Relaxed structures from a DFT study of gaseous SbHBr; name: bromohydridoantimony

They can include metastable forms and fragments. An ion may have rearranged or come apart. Learned potentials proposed many of the starting structures.

The neutral form of SbHBr (1 Br, 1 H and 1 Sb atoms, doublet), relaxed in ωB97X-D3(BJ):
3
pbc="F F F"
Sb 0.5 0.67 -0.503
H 1.239 -0.728 0.136
Br -1.739 0.057 0.367

The cation of SbHBr (1 Br, 1 H and 1 Sb atoms, charge +1, singlet), relaxed in ωB97X-D3(BJ):
3
pbc="F F F"
Sb 0.391 0.727 -0.451
H 1.277 -0.641 0.045
Br -1.667 -0.086 0.406

The anion of SbHBr (1 Br, 1 H and 1 Sb atoms, charge -1, singlet), relaxed in ωB97X-D3(BJ):
3
pbc="F F F"
Sb 0.556 0.691 -0.511
H 1.263 -0.725 0.155
Br -1.818 0.034 0.356
